Relaxed structures from a DFT study of N2O adsorbed on 4H-SiC(0001), with one OH on each top Si atom

They can include metastable forms and reference structures, such as a clean host or a free molecule. Learned potentials proposed many of the starting structures, and made any amorphous part.

A slab (C48H24N2O13Si48), relaxed in r2SCAN+rVV10 with the first 36 atoms held:
135
Lattice="10.6518 0 0 -5.3259 9.2248 0 0 0 28" pbc="T T F"
H 0 0 5
H 5.326 0 5
H 2.663 1.538 5
H 7.989 1.538 5
H 0 3.075 5
H 5.326 3.075 5
H -2.663 4.613 5
H 2.663 4.613 5
H 0 6.15 5
H 5.326 6.15 5
H -2.663 7.688 5
H 2.663 7.688 5
C 0 0 6.098
C 5.326 0 6.098
C 2.663 1.537 6.098
C 7.989 1.537 6.098
C 0 3.075 6.098
C 5.326 3.075 6.098
C -2.663 4.612 6.098
C 2.663 4.612 6.098
C 0 6.15 6.098
C 5.326 6.15 6.098
C -2.663 7.687 6.098
C 2.663 7.687 6.098
Si 3.551 0 6.729
Si 8.877 0 6.729
Si 0.888 1.537 6.729
Si 6.213 1.537 6.729
Si -1.775 3.075 6.729
Si 3.551 3.075 6.729
Si 0.888 4.612 6.729
Si 6.213 4.612 6.729
Si -1.775 6.15 6.729
Si 3.551 6.15 6.729
Si -4.438 7.687 6.729
Si 0.888 7.687 6.729
C 3.551 0.001 8.617
C 8.877 0.001 8.617
C 0.888 1.536 8.617
C 6.214 1.536 8.617
C -1.775 3.076 8.617
C 3.551 3.076 8.617
C 0.888 4.611 8.617
C 6.214 4.611 8.617
C -1.775 6.151 8.617
C 3.551 6.151 8.617
C -4.438 7.686 8.617
C 0.888 7.686 8.617
Si 2.663 1.539 9.246
Si 7.989 1.539 9.246
Si 0.001 3.073 9.247
Si 5.326 3.074 9.246
Si -2.663 4.614 9.246
Si 2.663 4.613 9.247
Si 0 6.148 9.246
Si 5.326 6.148 9.246
Si -2.663 7.689 9.246
Si 2.663 7.689 9.246
Si -5.326 9.223 9.246
Si 0 9.223 9.245
C 2.663 1.542 11.13
C 7.989 1.542 11.129
C 0.001 3.07 11.13
C 5.327 3.071 11.129
C -2.663 4.617 11.129
C 2.663 4.616 11.13
C 0.001 6.146 11.129
C 5.326 6.145 11.13
C -2.663 7.692 11.129
C 2.664 7.692 11.128
C 0.001 9.22 11.128
C 5.326 9.22 11.129
Si 1.776 0.006 11.764
Si 7.102 0.006 11.763
Si 4.44 1.531 11.762
Si 9.764 1.531 11.764
Si 1.775 3.081 11.768
Si 7.102 3.082 11.764
Si -0.887 4.606 11.764
Si 4.438 4.606 11.766
Si -3.55 6.156 11.764
Si 1.776 6.156 11.763
Si -0.888 7.681 11.763
Si 4.439 7.681 11.764
C 1.781 0.017 13.656
C 7.107 0.017 13.654
C 4.446 1.521 13.651
C 9.77 1.52 13.655
C 1.781 3.091 13.664
C 7.107 3.092 13.655
C -0.882 4.597 13.655
C 4.443 4.595 13.659
C -3.545 6.166 13.655
C 1.782 6.167 13.652
C -0.883 7.671 13.654
C 4.444 7.67 13.656
Si 2.679 1.554 14.264
Si 8.001 1.557 14.262
Si 0.01 3.056 14.268
Si 5.339 3.054 14.265
Si -2.65 4.632 14.266
Si 2.673 4.633 14.269
Si 0.012 6.132 14.26
Si 5.338 6.13 14.265
Si -2.651 7.706 14.265
Si 2.675 7.707 14.263
Si -5.313 9.206 14.264
Si 0.013 9.206 14.263
O 2.823 1.611 15.908
O 8.105 1.632 15.912
O 0.079 2.979 15.918
O 5.437 2.974 15.914
O -2.55 4.706 15.914
O 2.752 4.725 15.921
O 0.134 6.066 15.906
O 5.441 6.054 15.914
O -2.547 7.776 15.913
O 2.775 7.78 15.912
O -5.206 9.132 15.913
O 0.121 9.131 15.911
H 7.307 2.001 16.323
H -0.725 2.585 16.296
H 4.649 2.575 16.316
H 7.306 5.081 16.324
H 1.982 5.188 16.292
H -0.648 5.7 16.347
H 4.644 5.686 16.325
H -3.346 8.135 16.328
H 1.976 8.145 16.323
H -0.68 8.776 16.327
H 4.648 8.769 16.329
H 2.037 1.907 16.389
O 1.692 2.551 18.487
N 1.27 3.65 18.555
N 0.868 4.698 18.626

A slab (C48H24N2O13Si48), relaxed in r2SCAN+rVV10 with the first 36 atoms held:
135
Lattice="10.6518 0 0 -5.3259 9.2248 0 0 0 28" pbc="T T F"
H 0 0 5
H 5.326 0 5
H 2.663 1.538 5
H 7.989 1.538 5
H 0 3.075 5
H 5.326 3.075 5
H -2.663 4.613 5
H 2.663 4.613 5
H 0 6.15 5
H 5.326 6.15 5
H -2.663 7.688 5
H 2.663 7.688 5
C 0 0 6.098
C 5.326 0 6.098
C 2.663 1.537 6.098
C 7.989 1.537 6.098
C 0 3.075 6.098
C 5.326 3.075 6.098
C -2.663 4.612 6.098
C 2.663 4.612 6.098
C 0 6.15 6.098
C 5.326 6.15 6.098
C -2.663 7.687 6.098
C 2.663 7.687 6.098
Si 3.551 0 6.729
Si 8.877 0 6.729
Si 0.888 1.537 6.729
Si 6.213 1.537 6.729
Si -1.775 3.075 6.729
Si 3.551 3.075 6.729
Si 0.888 4.612 6.729
Si 6.213 4.612 6.729
Si -1.775 6.15 6.729
Si 3.551 6.15 6.729
Si -4.438 7.687 6.729
Si 0.888 7.687 6.729
C 3.55 0.001 8.617
C 8.877 0.001 8.617
C 0.888 1.536 8.617
C 6.214 1.536 8.617
C -1.775 3.076 8.617
C 3.551 3.076 8.617
C 0.888 4.611 8.617
C 6.214 4.611 8.617
C -1.775 6.151 8.617
C 3.551 6.151 8.617
C -4.438 7.686 8.617
C 0.888 7.686 8.617
Si 2.663 1.539 9.246
Si 7.989 1.539 9.246
Si 0 3.074 9.247
Si 5.326 3.073 9.246
Si -2.663 4.614 9.247
Si 2.663 4.614 9.246
Si 0 6.148 9.247
Si 5.326 6.148 9.246
Si -2.663 7.689 9.246
Si 2.663 7.689 9.246
Si -5.326 9.223 9.246
Si 0 9.223 9.246
C 2.663 1.542 11.13
C 7.989 1.542 11.129
C 0 3.071 11.131
C 5.326 3.07 11.129
C -2.662 4.617 11.131
C 2.663 4.616 11.129
C 0 6.145 11.13
C 5.326 6.145 11.129
C -2.663 7.692 11.129
C 2.663 7.692 11.128
C 0 9.22 11.129
C 5.326 9.22 11.129
Si 1.775 0.006 11.764
Si 7.101 0.006 11.763
Si 4.438 1.531 11.764
Si 9.765 1.531 11.764
Si 1.775 3.082 11.766
Si 7.101 3.081 11.764
Si -0.888 4.606 11.768
Si 4.438 4.606 11.764
Si -3.551 6.156 11.764
Si 1.776 6.156 11.763
Si -0.888 7.681 11.764
Si 4.438 7.681 11.763
C 1.781 0.017 13.657
C 7.106 0.016 13.654
C 4.443 1.521 13.655
C 9.77 1.52 13.654
C 1.779 3.092 13.659
C 7.107 3.091 13.656
C -0.883 4.597 13.664
C 4.444 4.595 13.656
C -3.545 6.167 13.655
C 1.782 6.166 13.653
C -0.883 7.672 13.655
C 4.444 7.671 13.655
Si 2.675 1.557 14.265
Si 8 1.555 14.261
Si 0.01 3.054 14.271
Si 5.338 3.055 14.266
Si -2.654 4.631 14.269
Si 2.675 4.633 14.265
Si 0.014 6.134 14.263
Si 5.338 6.131 14.263
Si -2.651 7.707 14.264
Si 2.675 7.707 14.264
Si -5.314 9.205 14.264
Si 0.012 9.207 14.265
O 2.779 1.633 15.914
O 8.117 1.621 15.907
O 0.101 2.967 15.921
O 5.437 2.982 15.914
O -2.583 4.709 15.919
O 2.774 4.713 15.914
O 0.15 6.082 15.908
O 5.442 6.055 15.913
O -2.541 7.777 15.913
O 2.782 7.781 15.912
O -5.212 9.131 15.913
O 0.115 9.138 15.913
H 1.98 2 16.325
H 7.338 1.998 16.343
H -0.671 2.528 16.315
H 4.641 2.607 16.323
H 1.985 5.105 16.319
H 7.264 5.098 16.298
H 4.644 5.687 16.323
H -3.338 8.136 16.332
H 1.981 8.138 16.327
H -0.685 8.781 16.329
H 4.639 8.77 16.325
H -0.66 5.831 16.376
O -1.581 2.931 18.493
N -1.317 4.077 18.567
N -1.065 5.171 18.643

A slab (C48H24N2O13Si48), relaxed in r2SCAN+rVV10 with the first 36 atoms held:
135
Lattice="10.6518 0 0 -5.3259 9.2248 0 0 0 28" pbc="T T F"
H 0 0 5
H 5.326 0 5
H 2.663 1.538 5
H 7.989 1.538 5
H 0 3.075 5
H 5.326 3.075 5
H -2.663 4.613 5
H 2.663 4.613 5
H 0 6.15 5
H 5.326 6.15 5
H -2.663 7.688 5
H 2.663 7.688 5
C 0 0 6.098
C 5.326 0 6.098
C 2.663 1.537 6.098
C 7.989 1.537 6.098
C 0 3.075 6.098
C 5.326 3.075 6.098
C -2.663 4.612 6.098
C 2.663 4.612 6.098
C 0 6.15 6.098
C 5.326 6.15 6.098
C -2.663 7.687 6.098
C 2.663 7.687 6.098
Si 3.551 0 6.729
Si 8.877 0 6.729
Si 0.888 1.537 6.729
Si 6.213 1.537 6.729
Si -1.775 3.075 6.729
Si 3.551 3.075 6.729
Si 0.888 4.612 6.729
Si 6.213 4.612 6.729
Si -1.775 6.15 6.729
Si 3.551 6.15 6.729
Si -4.438 7.687 6.729
Si 0.888 7.687 6.729
C 3.551 0.001 8.617
C 8.877 0.001 8.617
C 0.888 1.536 8.617
C 6.214 1.536 8.617
C -1.775 3.076 8.617
C 3.551 3.076 8.617
C 0.888 4.611 8.617
C 6.214 4.611 8.617
C -1.775 6.151 8.617
C 3.551 6.151 8.617
C -4.438 7.686 8.617
C 0.888 7.686 8.617
Si 2.663 1.539 9.246
Si 7.989 1.539 9.246
Si 0 3.073 9.246
Si 5.326 3.073 9.246
Si -2.663 4.614 9.246
Si 2.663 4.613 9.245
Si 0 6.148 9.246
Si 5.326 6.148 9.245
Si -2.662 7.689 9.246
Si 2.663 7.689 9.245
Si -5.325 9.223 9.246
Si 0 9.223 9.246
C 2.664 1.542 11.13
C 7.99 1.541 11.129
C 0 3.07 11.13
C 5.327 3.069 11.129
C -2.663 4.616 11.129
C 2.664 4.616 11.127
C 0 6.145 11.13
C 5.326 6.145 11.128
C -2.662 7.691 11.129
C 2.664 7.692 11.127
C 0 9.219 11.13
C 5.327 9.22 11.129
Si 1.776 0.006 11.764
Si 7.102 0.006 11.764
Si 4.439 1.53 11.764
Si 9.765 1.53 11.764
Si 1.776 3.081 11.764
Si 7.102 3.081 11.764
Si -0.888 4.606 11.766
Si 4.439 4.605 11.762
Si -3.55 6.156 11.763
Si 1.777 6.156 11.761
Si -0.887 7.68 11.765
Si 4.439 7.681 11.762
C 1.784 6.166 13.65
C 1.782 0.016 13.656
C 7.107 0.016 13.656
C 4.444 1.519 13.656
C 9.771 1.519 13.657
C 1.781 3.091 13.656
C 7.108 3.091 13.656
C -0.883 4.595 13.66
C 4.444 4.593 13.652
C -3.545 6.166 13.654
C -0.882 7.669 13.659
C 4.444 7.67 13.653
Si 2.676 1.557 14.265
Si 8.002 1.556 14.265
Si 0.012 3.054 14.267
Si 5.339 3.055 14.264
Si -2.653 4.632 14.268
Si 2.677 4.632 14.263
Si 0.018 6.129 14.26
Si 5.336 6.129 14.26
Si -2.651 7.705 14.267
Si 2.676 7.706 14.263
Si -5.313 9.203 14.264
Si 0.013 9.204 14.267
O 2.778 1.633 15.914
O 8.106 1.634 15.914
O 0.111 2.978 15.916
O 5.443 2.981 15.912
O -2.571 4.712 15.919
O 2.781 4.708 15.911
O 0.154 6.056 15.905
O 5.439 6.054 15.906
O -2.561 7.782 15.919
O 2.785 7.779 15.911
O -5.208 9.124 15.913
O 0.118 9.13 15.915
H 1.982 2.005 16.325
H 7.306 1.997 16.325
H -0.684 2.597 16.322
H 4.643 2.621 16.326
H 1.988 5.088 16.321
H 7.261 5.058 16.311
H 4.643 5.691 16.325
H -3.372 8.146 16.312
H 1.984 8.13 16.33
H 4.65 8.747 16.324
H -0.678 8.768 16.333
H -0.62 5.687 16.354
O -3.501 6.224 18.474
N -2.328 6.275 18.575
N -1.207 6.323 18.67

A slab (C48H24N2O13Si48), relaxed in r2SCAN+rVV10 with the first 36 atoms held:
135
Lattice="10.6518 0 0 -5.3259 9.2248 0 0 0 28" pbc="T T F"
H 0 0 5
H 5.326 0 5
H 2.663 1.538 5
H 7.989 1.538 5
H 0 3.075 5
H 5.326 3.075 5
H -2.663 4.613 5
H 2.663 4.613 5
H 0 6.15 5
H 5.326 6.15 5
H -2.663 7.688 5
H 2.663 7.688 5
C 0 0 6.098
C 5.326 0 6.098
C 2.663 1.537 6.098
C 7.989 1.537 6.098
C 0 3.075 6.098
C 5.326 3.075 6.098
C -2.663 4.612 6.098
C 2.663 4.612 6.098
C 0 6.15 6.098
C 5.326 6.15 6.098
C -2.663 7.687 6.098
C 2.663 7.687 6.098
Si 3.551 0 6.729
Si 8.877 0 6.729
Si 0.888 1.537 6.729
Si 6.213 1.537 6.729
Si -1.775 3.075 6.729
Si 3.551 3.075 6.729
Si 0.888 4.612 6.729
Si 6.213 4.612 6.729
Si -1.775 6.15 6.729
Si 3.551 6.15 6.729
Si -4.438 7.687 6.729
Si 0.888 7.687 6.729
C 3.551 0.001 8.616
C 8.877 0.001 8.617
C 0.887 1.536 8.617
C 6.214 1.536 8.617
C -1.775 3.076 8.617
C 3.551 3.076 8.617
C 0.888 4.611 8.617
C 6.214 4.611 8.617
C -1.775 6.151 8.617
C 3.551 6.151 8.617
C -4.438 7.687 8.617
C 0.888 7.686 8.617
Si 2.663 1.539 9.245
Si 7.989 1.539 9.246
Si 0 3.073 9.247
Si 5.326 3.073 9.245
Si -2.663 4.614 9.246
Si 2.663 4.614 9.245
Si 0 6.148 9.246
Si 5.326 6.149 9.246
Si -2.663 7.689 9.246
Si 2.663 7.689 9.246
Si -5.326 9.223 9.247
Si 0 9.223 9.245
C 2.663 1.541 11.128
C 7.989 1.542 11.13
C 0 3.07 11.131
C 5.326 3.07 11.128
C -2.662 4.617 11.129
C 2.663 4.617 11.128
C 0 6.145 11.13
C 5.326 6.146 11.129
C -2.663 7.692 11.129
C 2.664 7.691 11.129
C 0 9.22 11.128
C 5.325 9.221 11.132
Si 1.775 0.007 11.765
Si 7.101 0.006 11.763
Si 4.439 1.53 11.762
Si 9.764 1.532 11.768
Si 1.777 3.081 11.762
Si 7.101 3.082 11.763
Si -0.888 4.606 11.766
Si 4.439 4.606 11.762
Si -3.55 6.156 11.764
Si 1.775 6.156 11.765
Si -0.888 7.681 11.764
Si 4.439 7.681 11.765
C 1.78 0.017 13.656
C 7.107 0.016 13.653
C 4.444 1.52 13.652
C 9.768 1.522 13.665
C 1.784 3.091 13.651
C 7.106 3.092 13.653
C -0.883 4.595 13.66
C 4.444 4.596 13.653
C -3.544 6.167 13.656
C 1.781 6.166 13.657
C -0.882 7.67 13.656
C 4.444 7.67 13.658
Si 2.677 1.558 14.263
Si 7.997 1.557 14.268
Si 0.018 3.056 14.265
Si 5.337 3.055 14.259
Si -2.652 4.631 14.265
Si 2.676 4.631 14.263
Si 0.012 6.131 14.267
Si 5.339 6.13 14.264
Si -2.651 7.708 14.265
Si 2.675 7.707 14.265
Si -5.314 9.205 14.269
Si 0.012 9.205 14.262
O 2.782 1.634 15.911
O 8.056 1.634 15.918
O 0.17 2.997 15.907
O 5.445 2.977 15.906
O -2.567 4.712 15.918
O 2.789 4.707 15.911
O 5.447 6.049 15.913
O 0.115 6.063 15.916
O -2.549 7.784 15.914
O 2.779 7.786 15.914
O -5.209 9.128 15.917
O 0.116 9.133 15.911
H 1.987 2.012 16.32
H 7.216 1.959 16.284
H 4.647 2.625 16.33
H 1.986 5.051 16.331
H 7.278 5.094 16.302
H -0.685 5.709 16.332
H 4.653 5.675 16.327
H 1.979 8.15 16.324
H -3.346 8.157 16.323
H -0.685 8.775 16.325
H 4.644 8.761 16.328
H -0.614 2.709 16.397
O -1.302 3.144 18.449
N 8.176 3.178 18.558
N 7.056 3.21 18.666
